Relaxed surfaces of Pr2Pt3Ga5 (Ibam)

Miller indices refer to the conventional cell with roughly a = 10.4 Å, b = 12.6 Å, c = 5.9 Å. A slab's termination, or an adsorbate's site, needn't be the most stable one. Unless it was free, the lattice is the bulk crystal's, which may come from another functional.

A (101) slab with CO added as an adsorbate (1 C, 20 Ga, 1 O, 8 Pr and 12 Pt atoms), relaxed in r2SCAN with the first 20 atoms held:
42
Lattice="8.6428 0 0 -0.4344 8.6319 0 0 0 24.701" pbc="T T F"
Ga 1.99 0.123 6.787
Ga 6.311 1.184 6.949
Pt 5.998 3.657 6.905
Ga 3.584 3.787 7.217
Ga 1.061 6.318 7.304
Pr 4.37 6.935 7.316
Pr 0.463 2.854 7.4
Pt 7.839 8.223 7.372
Ga 7.247 5.703 7.463
Pt 3.866 1.368 7.701
Pt 2.512 5.175 9.042
Ga 7.633 0.815 9.419
Ga 2.714 2.669 9.704
Pr 5.804 3.654 9.738
Ga 0.044 5.184 9.734
Ga 5.05 0.435 9.751
Pt 6.701 6.942 9.765
Pr 1.472 8.282 10.028
Ga 4.274 6.447 10.34
Pt 0.225 2.725 10.457
Pt 3.976 1.703 11.729
Ga 8.14 6.602 11.898
Pr 2.291 4.765 12.179
Ga 7.772 3.999 12.435
Pt 5.723 6.051 12.38
Ga 3.691 7.888 12.432
Pr 7.034 0.772 12.471
Ga 1.506 1.738 12.465
Ga 5.213 3.567 12.799
Pt 1.246 7.84 13.199
Pt 0.352 3.088 14.444
Ga 5.14 7.362 14.556
Pr 3.762 1.517 14.822
Pt 4.595 4.824 14.813
Ga 0.596 0.68 14.851
Ga 2.711 6.692 14.892
Pr 7.97 6.078 15.05
Ga 6.521 3.081 15.217
Ga 2.248 4.249 15.423
Pt 6.897 0.585 15.573
C 6.952 8.097 17.046
O 7.425 7.077 17.428

A (101) slab (20 Ga, 8 Pr and 12 Pt atoms), relaxed in r2SCAN with the first 20 atoms held:
40
Lattice="8.6428 0 0 -0.4344 8.6319 0 0 0 24.701" pbc="T T F"
Ga 1.99 0.123 6.787
Ga 6.311 1.184 6.949
Pt 5.998 3.657 6.905
Ga 3.584 3.787 7.217
Ga 1.061 6.318 7.304
Pr 4.37 6.935 7.316
Pr 0.463 2.854 7.4
Pt 7.839 8.223 7.372
Ga 7.247 5.703 7.463
Pt 3.866 1.368 7.701
Pt 2.512 5.175 9.042
Ga 7.633 0.815 9.419
Ga 2.714 2.669 9.704
Pr 5.804 3.654 9.738
Ga 0.044 5.184 9.734
Ga 5.05 0.435 9.751
Pt 6.701 6.942 9.765
Pr 1.472 8.282 10.028
Ga 4.274 6.447 10.34
Pt 0.225 2.725 10.457
Pt 3.969 1.691 11.743
Ga 8.137 6.593 11.86
Pr 2.29 4.759 12.17
Pt 5.715 6.099 12.433
Pr 7.027 0.759 12.467
Ga 1.479 1.745 12.501
Ga 7.789 3.97 12.454
Ga 3.711 7.858 12.463
Ga 5.199 3.6 12.783
Pt 1.244 7.87 13.162
Pt 0.322 3.039 14.504
Ga 5.153 7.339 14.727
Pr 3.735 1.552 14.807
Pt 4.56 4.824 14.829
Pr 8.032 6.106 14.887
Ga 2.692 6.718 14.889
Ga 0.61 0.622 14.988
Pt 6.836 0.755 15.292
Ga 6.522 3.231 15.254
Ga 2.203 4.278 15.418

A (010) slab with OH added as an adsorbate (40 Ga, 1 H, 1 O, 16 Pr and 24 Pt atoms), relaxed in r2SCAN with the first 40 atoms held:
82
Lattice="-11.7746 0 0 -5.8873 -10.355 0 0 0 28.8732" pbc="T T F"
Ga -10.303 0 7.03
Ga -7.359 0 7.03
Ga -4.415 0 7.03
Ga -1.472 0 7.03
Pt -11.775 -8.868 8.338
Pt -5.887 -8.868 8.338
Pt -8.831 -1.487 8.338
Pt -2.944 -1.487 8.338
Pr -14.718 -7.717 8.593
Pr -8.831 -7.717 8.593
Pr -11.775 -2.638 8.593
Pr -5.887 -2.638 8.593
Ga -11.775 -6.466 8.704
Ga -5.887 -6.466 8.704
Ga -8.831 -3.889 8.704
Ga -2.944 -3.889 8.704
Ga -10.303 0 9.877
Ga -7.359 0 9.877
Ga -4.415 0 9.877
Ga -1.472 0 9.877
Pt -13.246 -5.177 10.199
Pt -10.303 -5.177 10.199
Pt -7.359 -5.177 10.199
Pt -4.415 -5.177 10.199
Ga -14.718 -6.794 11.548
Ga -8.831 -6.794 11.548
Ga -11.775 -3.561 11.548
Ga -5.887 -3.561 11.548
Pr -11.775 -7.995 11.64
Pr -5.887 -7.995 11.64
Pr -8.831 -2.36 11.64
Pr -2.944 -2.36 11.64
Pt -14.718 -9.269 11.662
Pt -8.831 -9.269 11.662
Pt -11.775 -1.086 11.662
Pt -5.887 -1.086 11.662
Ga -13.246 -5.177 12.938
Ga -10.303 -5.177 12.938
Ga -7.359 -5.177 12.938
Ga -4.415 -5.177 12.938
Ga -16.191 -10.351 13.442
Ga -7.358 -10.351 13.442
Ga -7.362 -0.003 13.44
Ga -4.413 -0.003 13.44
Pr -14.718 -7.536 14.734
Pr -8.831 -7.536 14.734
Pt -11.775 -6.281 14.691
Pt -5.887 -6.269 14.697
Pt -8.828 -4.083 14.708
Pt -2.947 -4.083 14.708
Pr -11.775 -2.801 14.711
Pr -5.887 -2.814 14.718
Ga -11.775 -8.754 14.841
Ga -8.835 -1.608 14.844
Ga -2.94 -1.608 14.844
Ga -5.887 -8.731 14.863
Pt -13.258 -10.351 16.195
Pt -10.291 -10.351 16.195
Pt -16.194 -10.345 16.185
Pt -7.355 -10.344 16.186
Ga -13.22 -5.162 16.475
Ga -10.329 -5.162 16.475
Ga -7.343 -5.179 16.49
Ga -4.431 -5.179 16.49
Ga -5.887 -1.322 17.643
Ga -14.737 -9.038 17.674
Ga -8.812 -9.038 17.674
Ga -11.775 -1.276 17.682
Pr -11.775 -7.86 17.792
Pr -8.832 -2.578 17.788
Pr -2.943 -2.577 17.788
Pr -5.887 -7.762 17.891
Pt -14.692 -6.623 17.998
Pt -8.857 -6.622 17.998
Pt -11.775 -3.674 18.017
Pt -5.887 -3.731 18.057
Ga -13.101 -5.317 19.372
Ga -10.449 -5.317 19.372
Ga -7.455 -5.105 19.398
Ga -4.319 -5.105 19.398
O -5.889 -6.414 20.055
H -5.889 -6.754 20.956

A (010) slab with OH added as an adsorbate (40 Ga, 1 H, 1 O, 16 Pr and 24 Pt atoms), relaxed in r2SCAN with the first 40 atoms held:
82
Lattice="-11.7746 0 0 -5.8873 -10.355 0 0 0 28.8732" pbc="T T F"
Ga -10.303 0 7.03
Ga -7.359 0 7.03
Ga -4.415 0 7.03
Ga -1.472 0 7.03
Pt -11.775 -8.868 8.338
Pt -5.887 -8.868 8.338
Pt -8.831 -1.487 8.338
Pt -2.944 -1.487 8.338
Pr -14.718 -7.717 8.593
Pr -8.831 -7.717 8.593
Pr -11.775 -2.638 8.593
Pr -5.887 -2.638 8.593
Ga -11.775 -6.466 8.704
Ga -5.887 -6.466 8.704
Ga -8.831 -3.889 8.704
Ga -2.944 -3.889 8.704
Ga -10.303 0 9.877
Ga -7.359 0 9.877
Ga -4.415 0 9.877
Ga -1.472 0 9.877
Pt -13.246 -5.177 10.199
Pt -10.303 -5.177 10.199
Pt -7.359 -5.177 10.199
Pt -4.415 -5.177 10.199
Ga -14.718 -6.794 11.548
Ga -8.831 -6.794 11.548
Ga -11.775 -3.561 11.548
Ga -5.887 -3.561 11.548
Pr -11.775 -7.995 11.64
Pr -5.887 -7.995 11.64
Pr -8.831 -2.36 11.64
Pr -2.944 -2.36 11.64
Pt -14.718 -9.269 11.662
Pt -8.831 -9.269 11.662
Pt -11.775 -1.086 11.662
Pt -5.887 -1.086 11.662
Ga -13.246 -5.177 12.938
Ga -10.303 -5.177 12.938
Ga -7.359 -5.177 12.938
Ga -4.415 -5.177 12.938
Ga -10.291 -0.007 13.435
Ga -7.371 -0.007 13.435
Ga -4.41 -0.001 13.437
Ga -1.478 -0.001 13.437
Pr -8.831 -7.509 14.737
Pt -11.782 -6.249 14.727
Pt -5.88 -6.249 14.727
Pt -8.831 -4.098 14.704
Pt -2.944 -4.081 14.697
Pr -11.774 -2.806 14.743
Pr -5.888 -2.806 14.743
Ga -11.764 -8.729 14.8
Ga -5.897 -8.729 14.8
Pr -14.718 -7.576 14.817
Ga -8.831 -1.638 14.891
Ga -2.944 -1.604 14.864
Pt -16.196 -10.345 16.141
Pt -13.24 -10.345 16.141
Pt -10.278 -10.285 16.182
Pt -7.384 -10.285 16.182
Ga -13.268 -5.163 16.506
Ga -4.394 -5.163 16.506
Ga -10.284 -5.141 16.528
Ga -7.378 -5.141 16.528
Ga -11.796 -1.255 17.639
Ga -5.866 -1.255 17.639
Ga -8.831 -8.938 17.685
Pr -11.807 -7.816 17.741
Pr -5.855 -7.816 17.741
Pr -2.944 -2.471 17.837
Ga -14.718 -9.332 17.9
Pt -14.718 -6.836 17.994
Pt -11.808 -3.653 18.014
Pt -5.853 -3.653 18.014
Pr -8.831 -2.407 18.042
Pt -8.831 -6.532 18.158
Ga -13.4 -5.126 19.312
Ga -4.262 -5.126 19.312
O -8.831 -0.375 19.327
Ga -10.569 -5.292 19.353
Ga -7.093 -5.292 19.353
H -8.831 -0.073 20.238

A (010) slab with OH added as an adsorbate (40 Ga, 1 H, 1 O, 16 Pr and 24 Pt atoms), relaxed in r2SCAN with the first 40 atoms held:
82
Lattice="-11.7746 0 0 -5.8873 -10.355 0 0 0 28.8732" pbc="T T F"
Ga -10.303 0 7.03
Ga -7.359 0 7.03
Ga -4.415 0 7.03
Ga -1.472 0 7.03
Pt -11.775 -8.868 8.338
Pt -5.887 -8.868 8.338
Pt -8.831 -1.487 8.338
Pt -2.944 -1.487 8.338
Pr -14.718 -7.717 8.593
Pr -8.831 -7.717 8.593
Pr -11.775 -2.638 8.593
Pr -5.887 -2.638 8.593
Ga -11.775 -6.466 8.704
Ga -5.887 -6.466 8.704
Ga -8.831 -3.889 8.704
Ga -2.944 -3.889 8.704
Ga -10.303 0 9.877
Ga -7.359 0 9.877
Ga -4.415 0 9.877
Ga -1.472 0 9.877
Pt -13.246 -5.177 10.199
Pt -10.303 -5.177 10.199
Pt -7.359 -5.177 10.199
Pt -4.415 -5.177 10.199
Ga -14.718 -6.794 11.548
Ga -8.831 -6.794 11.548
Ga -11.775 -3.561 11.548
Ga -5.887 -3.561 11.548
Pr -11.775 -7.995 11.64
Pr -5.887 -7.995 11.64
Pr -8.831 -2.36 11.64
Pr -2.944 -2.36 11.64
Pt -14.718 -9.269 11.662
Pt -8.831 -9.269 11.662
Pt -11.775 -1.086 11.662
Pt -5.887 -1.086 11.662
Ga -13.246 -5.177 12.938
Ga -10.303 -5.177 12.938
Ga -7.359 -5.177 12.938
Ga -4.415 -5.177 12.938
Ga -16.202 -10.346 13.45
Ga -7.347 -10.346 13.45
Ga -7.358 -0.006 13.439
Ga -4.417 -0.006 13.439
Pr -14.72 -7.55 14.739
Pr -8.829 -7.55 14.739
Pt -11.775 -6.294 14.684
Pt -5.887 -6.245 14.7
Pt -8.817 -4.101 14.72
Pt -2.957 -4.102 14.721
Pr -11.775 -2.824 14.716
Pr -5.887 -2.831 14.736
Ga -8.83 -1.624 14.817
Ga -2.945 -1.624 14.817
Ga -11.775 -8.768 14.867
Ga -5.887 -8.705 14.922
Pt -7.337 -0.073 16.197
Pt -4.438 -0.073 16.197
Pt -10.3 -0.011 16.17
Pt -1.475 -0.011 16.17
Ga -13.231 -5.193 16.475
Ga -10.318 -5.192 16.475
Ga -7.332 -5.211 16.532
Ga -4.443 -5.211 16.532
Ga -14.693 -9.085 17.642
Ga -8.856 -9.085 17.642
Ga -5.887 -1.427 17.688
Ga -11.775 -1.265 17.68
Pr -11.775 -7.87 17.821
Pr -8.872 -2.554 17.761
Pr -2.903 -2.553 17.762
Pt -14.68 -6.678 17.997
Pt -8.87 -6.678 17.997
Pt -11.775 -3.676 17.999
Pr -5.887 -7.959 18.184
Pt -5.887 -3.831 18.179
Ga -13.111 -5.291 19.377
Ga -10.439 -5.291 19.377
Ga -7.637 -5.055 19.375
Ga -4.137 -5.054 19.375
O -5.887 -8.93 20.085
H -5.87 -9.308 20.963

A (010) slab with O added as an adsorbate (40 Ga, 1 O, 16 Pr and 24 Pt atoms), relaxed in r2SCAN with the first 40 atoms held:
81
Lattice="-11.7746 0 0 -5.8873 -10.355 0 0 0 28.8732" pbc="T T F"
Ga -10.303 0 7.03
Ga -7.359 0 7.03
Ga -4.415 0 7.03
Ga -1.472 0 7.03
Pt -11.775 -8.868 8.338
Pt -5.887 -8.868 8.338
Pt -8.831 -1.487 8.338
Pt -2.944 -1.487 8.338
Pr -14.718 -7.717 8.593
Pr -8.831 -7.717 8.593
Pr -11.775 -2.638 8.593
Pr -5.887 -2.638 8.593
Ga -11.775 -6.466 8.704
Ga -5.887 -6.466 8.704
Ga -8.831 -3.889 8.704
Ga -2.944 -3.889 8.704
Ga -10.303 0 9.877
Ga -7.359 0 9.877
Ga -4.415 0 9.877
Ga -1.472 0 9.877
Pt -13.246 -5.177 10.199
Pt -10.303 -5.177 10.199
Pt -7.359 -5.177 10.199
Pt -4.415 -5.177 10.199
Ga -14.718 -6.794 11.548
Ga -8.831 -6.794 11.548
Ga -11.775 -3.561 11.548
Ga -5.887 -3.561 11.548
Pr -11.775 -7.995 11.64
Pr -5.887 -7.995 11.64
Pr -8.831 -2.36 11.64
Pr -2.944 -2.36 11.64
Pt -14.718 -9.269 11.662
Pt -8.831 -9.269 11.662
Pt -11.775 -1.086 11.662
Pt -5.887 -1.086 11.662
Ga -13.246 -5.177 12.938
Ga -10.303 -5.177 12.938
Ga -7.359 -5.177 12.938
Ga -4.415 -5.177 12.938
Ga -16.199 -10.348 13.432
Ga -13.238 -10.348 13.432
Ga -4.406 -0.003 13.444
Ga -1.481 -0.003 13.444
Pr -14.718 -7.525 14.749
Pt -11.789 -6.228 14.734
Pt -5.873 -6.228 14.734
Pt -8.831 -4.081 14.7
Pt -2.944 -4.082 14.677
Pr -11.787 -2.8 14.724
Pr -5.875 -2.8 14.724
Ga -11.789 -8.707 14.823
Ga -5.873 -8.707 14.823
Ga -8.831 -1.605 14.807
Pr -8.831 -7.585 14.858
Ga -2.944 -1.624 14.975
Pt -16.186 -10.341 16.162
Pt -13.251 -10.341 16.162
Pt -10.335 -10.318 16.152
Pt -7.327 -10.318 16.152
Ga -13.281 -5.08 16.527
Ga -10.306 -5.148 16.5
Ga -7.356 -5.148 16.5
Ga -4.381 -5.08 16.527
Ga -11.759 -1.327 17.618
Ga -5.903 -1.327 17.618
Ga -14.718 -9.091 17.684
Pr -11.804 -7.751 17.789
Pr -5.858 -7.751 17.789
Pr -8.831 -2.487 17.762
Ga -8.831 -9.263 17.96
Pt -8.831 -6.764 17.965
Pt -14.718 -6.682 18.024
Pt -11.751 -3.719 18.1
Pt -5.911 -3.719 18.1
Pr -2.944 -2.079 18.325
Ga -10.161 -5.141 19.33
Ga -7.5 -5.141 19.33
O -2.944 -0.155 19.305
Ga -13.403 -5.008 19.361
Ga -4.259 -5.008 19.361

A (101) slab with OH added as an adsorbate (20 Ga, 1 H, 1 O, 8 Pr and 12 Pt atoms), relaxed in r2SCAN with the first 20 atoms held:
42
Lattice="8.6428 0 0 -0.4344 8.6319 0 0 0 24.701" pbc="T T F"
Ga 1.99 0.123 6.787
Ga 6.311 1.184 6.949
Pt 5.998 3.657 6.905
Ga 3.584 3.787 7.217
Ga 1.061 6.318 7.304
Pr 4.37 6.935 7.316
Pr 0.463 2.854 7.4
Pt 7.839 8.223 7.372
Ga 7.247 5.703 7.463
Pt 3.866 1.368 7.701
Pt 2.512 5.175 9.042
Ga 7.633 0.815 9.419
Ga 2.714 2.669 9.704
Pr 5.804 3.654 9.738
Ga 0.044 5.184 9.734
Ga 5.05 0.435 9.751
Pt 6.701 6.942 9.765
Pr 1.472 8.282 10.028
Ga 4.274 6.447 10.34
Pt 0.225 2.725 10.457
Pt 4.003 1.739 11.723
Ga 8.143 6.606 11.899
Pr 2.278 4.738 12.2
Pr 7.092 0.794 12.446
Ga 7.78 4.04 12.445
Pt 5.701 6.103 12.402
Ga 3.778 7.938 12.403
Ga 1.536 1.705 12.468
Ga 5.218 3.623 12.799
Pt 1.28 7.852 13.185
Pt 0.379 3.054 14.415
Ga 2.937 6.762 14.666
Ga 5.35 7.376 14.693
Pr 3.814 1.536 14.78
Pt 4.586 4.85 14.867
Ga 0.731 0.656 15.025
Pr 8.192 6.105 15.069
Ga 6.572 3.257 15.2
Pt 6.963 0.81 15.276
Ga 2.256 4.222 15.519
O 1.196 5.455 16.686
H 1.711 5.937 17.339

A (010) slab with S added as an adsorbate (40 Ga, 16 Pr, 24 Pt and 1 S atoms), relaxed in r2SCAN with the first 40 atoms held:
81
Lattice="-11.7746 0 0 -5.8873 -10.355 0 0 0 28.8732" pbc="T T F"
Ga -10.303 0 7.03
Ga -7.359 0 7.03
Ga -4.415 0 7.03
Ga -1.472 0 7.03
Pt -11.775 -8.868 8.338
Pt -5.887 -8.868 8.338
Pt -8.831 -1.487 8.338
Pt -2.944 -1.487 8.338
Pr -14.718 -7.717 8.593
Pr -8.831 -7.717 8.593
Pr -11.775 -2.638 8.593
Pr -5.887 -2.638 8.593
Ga -11.775 -6.466 8.704
Ga -5.887 -6.466 8.704
Ga -8.831 -3.889 8.704
Ga -2.944 -3.889 8.704
Ga -10.303 0 9.877
Ga -7.359 0 9.877
Ga -4.415 0 9.877
Ga -1.472 0 9.877
Pt -13.246 -5.177 10.199
Pt -10.303 -5.177 10.199
Pt -7.359 -5.177 10.199
Pt -4.415 -5.177 10.199
Ga -14.718 -6.794 11.548
Ga -8.831 -6.794 11.548
Ga -11.775 -3.561 11.548
Ga -5.887 -3.561 11.548
Pr -11.775 -7.995 11.64
Pr -5.887 -7.995 11.64
Pr -8.831 -2.36 11.64
Pr -2.944 -2.36 11.64
Pt -14.718 -9.269 11.662
Pt -8.831 -9.269 11.662
Pt -11.775 -1.086 11.662
Pt -5.887 -1.086 11.662
Ga -13.246 -5.177 12.938
Ga -10.303 -5.177 12.938
Ga -7.359 -5.177 12.938
Ga -4.415 -5.177 12.938
Ga -7.357 0.001 13.442
Ga -4.418 0.001 13.442
Ga -16.201 -10.346 13.452
Ga -7.348 -10.346 13.452
Pr -14.729 -7.548 14.721
Pr -8.821 -7.548 14.721
Pt -11.775 -6.259 14.725
Pt -5.887 -6.28 14.683
Pt -8.825 -4.073 14.696
Pt -2.95 -4.073 14.696
Pr -11.775 -2.799 14.706
Pr -5.887 -2.823 14.694
Ga -11.775 -8.74 14.831
Ga -5.887 -8.742 14.93
Ga -8.839 -1.598 14.85
Ga -2.936 -1.598 14.85
Pt -13.247 -10.34 16.195
Pt -10.302 -10.34 16.195
Pt -10.325 -0.044 16.221
Pt -1.45 -0.044 16.221
Ga -7.352 -5.188 16.475
Ga -4.423 -5.188 16.475
Ga -13.24 -5.127 16.479
Ga -10.309 -5.127 16.479
Ga -5.887 -1.319 17.645
Ga -14.755 -9.076 17.681
Ga -8.794 -9.076 17.681
Ga -11.775 -1.42 17.685
Pr -11.775 -7.781 17.772
Pr -8.788 -2.566 17.801
Pr -2.987 -2.566 17.801
Pr -5.887 -7.72 17.978
Pt -14.707 -6.658 17.96
Pt -8.842 -6.658 17.96
Pt -5.887 -3.74 17.992
Pt -11.775 -3.815 18.125
Ga -13.4 -5.129 19.4
Ga -10.149 -5.129 19.4
Ga -7.455 -5.022 19.496
Ga -4.32 -5.022 19.496
S -5.887 -6.397 20.547

A (010) slab with S added as an adsorbate (40 Ga, 16 Pr, 24 Pt and 1 S atoms), relaxed in r2SCAN with the first 40 atoms held:
81
Lattice="-11.7746 0 0 -5.8873 -10.355 0 0 0 28.8732" pbc="T T F"
Ga -10.303 0 7.03
Ga -7.359 0 7.03
Ga -4.415 0 7.03
Ga -1.472 0 7.03
Pt -11.775 -8.868 8.338
Pt -5.887 -8.868 8.338
Pt -8.831 -1.487 8.338
Pt -2.944 -1.487 8.338
Pr -14.718 -7.717 8.593
Pr -8.831 -7.717 8.593
Pr -11.775 -2.638 8.593
Pr -5.887 -2.638 8.593
Ga -11.775 -6.466 8.704
Ga -5.887 -6.466 8.704
Ga -8.831 -3.889 8.704
Ga -2.944 -3.889 8.704
Ga -10.303 0 9.877
Ga -7.359 0 9.877
Ga -4.415 0 9.877
Ga -1.472 0 9.877
Pt -13.246 -5.177 10.199
Pt -10.303 -5.177 10.199
Pt -7.359 -5.177 10.199
Pt -4.415 -5.177 10.199
Ga -14.718 -6.794 11.548
Ga -8.831 -6.794 11.548
Ga -11.775 -3.561 11.548
Ga -5.887 -3.561 11.548
Pr -11.775 -7.995 11.64
Pr -5.887 -7.995 11.64
Pr -8.831 -2.36 11.64
Pr -2.944 -2.36 11.64
Pt -14.718 -9.269 11.662
Pt -8.831 -9.269 11.662
Pt -11.775 -1.086 11.662
Pt -5.887 -1.086 11.662
Ga -13.246 -5.177 12.938
Ga -10.303 -5.177 12.938
Ga -7.359 -5.177 12.938
Ga -4.415 -5.177 12.938
Ga -10.309 -10.345 13.445
Ga -10.297 -0.01 13.445
Ga -7.359 0 13.38
Ga -1.472 0 13.443
Pt -5.885 -6.279 14.7
Pt -11.757 -6.226 14.718
Pt -8.849 -4.129 14.718
Pt -2.946 -4.076 14.7
Ga -5.868 -8.755 14.843
Pr -14.688 -7.564 14.806
Pr -8.817 -7.544 14.751
Pr -11.789 -2.811 14.751
Pr -5.917 -2.791 14.806
Ga -2.963 -1.6 14.843
Ga -11.724 -8.683 14.861
Ga -8.882 -1.672 14.861
Pt -7.359 0 15.937
Pt -10.286 -10.294 16.222
Pt -10.32 -0.061 16.222
Pt -1.472 0 16.17
Ga -13.22 -5.165 16.511
Ga -7.385 -5.19 16.511
Ga -4.415 -5.177 16.474
Ga -10.303 -5.178 16.562
Ga -14.672 -9.208 17.734
Ga -8.785 -8.995 17.686
Ga -11.82 -1.36 17.686
Ga -5.934 -1.147 17.734
Pr -5.816 -7.856 17.792
Pr -3.015 -2.499 17.792
Pt -14.702 -6.739 17.934
Pt -5.904 -3.616 17.934
Pr -11.815 -7.964 17.963
Pr -8.791 -2.391 17.963
Pt -8.796 -6.6 18.128
Pt -11.809 -3.755 18.128
Ga -7.045 -5.329 19.344
Ga -4.415 -5.177 19.3
Ga -13.561 -5.026 19.344
S -7.359 0 19.298
Ga -10.303 -5.178 19.385

A (101) slab with S added as an adsorbate (20 Ga, 8 Pr, 12 Pt and 1 S atoms), relaxed in r2SCAN with the first 20 atoms held:
41
Lattice="8.6428 0 0 -0.4344 8.6319 0 0 0 24.701" pbc="T T F"
Ga 1.99 0.123 6.787
Ga 6.311 1.184 6.949
Pt 5.998 3.657 6.905
Ga 3.584 3.787 7.217
Ga 1.061 6.318 7.304
Pr 4.37 6.935 7.316
Pr 0.463 2.854 7.4
Pt 7.839 8.223 7.372
Ga 7.247 5.703 7.463
Pt 3.866 1.368 7.701
Pt 2.512 5.175 9.042
Ga 7.633 0.815 9.419
Ga 2.714 2.669 9.704
Pr 5.804 3.654 9.738
Ga 0.044 5.184 9.734
Ga 5.05 0.435 9.751
Pt 6.701 6.942 9.765
Pr 1.472 8.282 10.028
Ga 4.274 6.447 10.34
Pt 0.225 2.725 10.457
Pt 3.966 1.65 11.746
Ga 8.096 6.583 11.876
Pr 2.274 4.784 12.207
Pt 5.683 6.037 12.403
Pr 7.083 0.758 12.462
Ga 1.524 1.762 12.512
Ga 7.746 4.02 12.452
Ga 3.765 7.852 12.505
Ga 5.149 3.544 12.828
Pt 1.277 7.891 13.025
Pt 0.349 3.088 14.459
Ga 5.266 7.279 14.724
Pr 3.729 1.391 14.935
Pt 4.605 4.824 14.863
Ga 2.747 6.752 14.879
Ga 0.598 0.65 14.981
Pr 8.198 6.168 14.992
Pt 6.808 0.791 15.246
Ga 6.541 3.263 15.272
Ga 2.293 4.2 15.393
S 1.54 8.062 16.479

A (101) slab with S added as an adsorbate (20 Ga, 8 Pr, 12 Pt and 1 S atoms), relaxed in r2SCAN with the first 20 atoms held:
41
Lattice="8.6428 0 0 -0.4344 8.6319 0 0 0 24.701" pbc="T T F"
Ga 1.99 0.123 6.787
Ga 6.311 1.184 6.949
Pt 5.998 3.657 6.905
Ga 3.584 3.787 7.217
Ga 1.061 6.318 7.304
Pr 4.37 6.935 7.316
Pr 0.463 2.854 7.4
Pt 7.839 8.223 7.372
Ga 7.247 5.703 7.463
Pt 3.866 1.368 7.701
Pt 2.512 5.175 9.042
Ga 7.633 0.815 9.419
Ga 2.714 2.669 9.704
Pr 5.804 3.654 9.738
Ga 0.044 5.184 9.734
Ga 5.05 0.435 9.751
Pt 6.701 6.942 9.765
Pr 1.472 8.282 10.028
Ga 4.274 6.447 10.34
Pt 0.225 2.725 10.457
Pt 3.975 1.711 11.734
Ga 8.158 6.617 11.895
Pr 2.298 4.772 12.245
Pr 7.07 0.768 12.439
Ga 7.793 4.037 12.44
Pt 5.711 6.09 12.395
Ga 3.742 7.891 12.427
Ga 1.509 1.729 12.464
Ga 5.235 3.605 12.769
Pt 1.303 7.865 13.195
Pt 0.366 3.089 14.445
Ga 5.236 7.353 14.653
Pr 3.795 1.605 14.784
Pt 4.557 4.82 14.808
Ga 2.779 6.754 14.936
Ga 0.683 0.678 14.969
Pr 8.112 6.13 15.061
Ga 6.57 3.236 15.194
Pt 6.914 0.758 15.259
Ga 2.249 4.207 15.602
S 1.595 6.077 16.878
